Relaxed structures from a DFT study of interstitial C in InAl7N8 (Cm)

They can include metastable forms and reference structures, such as a clean host or a free molecule. Learned potentials proposed many of the starting structures, and made any amorphous part.

A periodic cell (Al28CIn4N32, charge -1, atomic moments summing to 0.6 μB), relaxed in r2SCAN:
65
Lattice="-5.0701 6.3149 5.4776 5.0701 6.3149 -5.4776 -5.1002 6.3149 -5.4806" pbc="T T T"
Al -0.037 11.03 -8.237
N -0.711 9.465 -7.443
Al -2.507 15.714 -7.444
Al -2.605 9.461 -7.297
Al -2.499 12.622 -7.298
N -0.579 12.62 -7.278
N 1.872 6.342 -5.5
N -2.903 6.36 -5.485
Al -0.043 6.36 -5.462
N -3.152 9.455 -5.45
In 0.049 9.471 -5.5
N 2.154 9.454 -5.494
N -2.945 12.555 -5.463
In -5.048 12.687 -5.468
C -2.718 15.685 -5.512
In -5.013 18.82 -5.452
Al -5.103 9.447 -5.447
Al 0.011 12.581 -5.447
N -3.891 16.391 -5.228
Al 2.572 7.855 -4.575
N -0.658 7.817 -4.469
Al -2.525 7.901 -4.53
N -5.721 7.951 -4.514
N -5.722 10.95 -4.506
Al -2.52 11.004 -4.526
N -0.645 11.131 -4.461
Al -2.41 14.074 -4.499
N -5.852 14.302 -4.445
N -6.038 17.382 -4.359
N 1.906 7.828 -2.787
Al -5.073 7.858 -2.768
Al -5.072 11.037 -2.763
Al -5.094 14.226 -2.751
N -3.164 4.731 -2.675
Al -0.019 4.763 -2.665
N -3.18 7.875 -2.732
Al -0.021 7.88 -2.725
N -3.175 11.034 -2.733
Al -0.008 11.027 -2.707
N -3.167 14.193 -2.735
N 1.857 4.744 -2.63
N -5.689 9.445 -2.055
Al -2.485 3.145 -1.86
N -0.71 6.335 -1.926
Al -2.587 9.453 -1.851
N -0.683 9.451 -1.851
N -0.694 12.591 -1.926
N -0.573 3.136 -1.816
Al -2.59 6.309 -1.812
Al -7.562 12.597 -1.831
N -5.65 12.619 -1.846
Al -2.588 12.609 -1.824
N -3.136 6.284 0.026
In -5.248 9.49 0.003
N -3.004 9.471 0.008
Al -0.522 9.564 0.07
Al -2.497 4.719 0.93
N -5.607 7.703 1.046
Al -2.624 7.869 0.974
Al -7.554 11.09 0.981
Al -2.745 11.101 0.996
N -5.624 11.252 1.067
N -3.147 4.714 2.735
Al -5.056 7.841 2.8
N -3.162 7.856 2.801
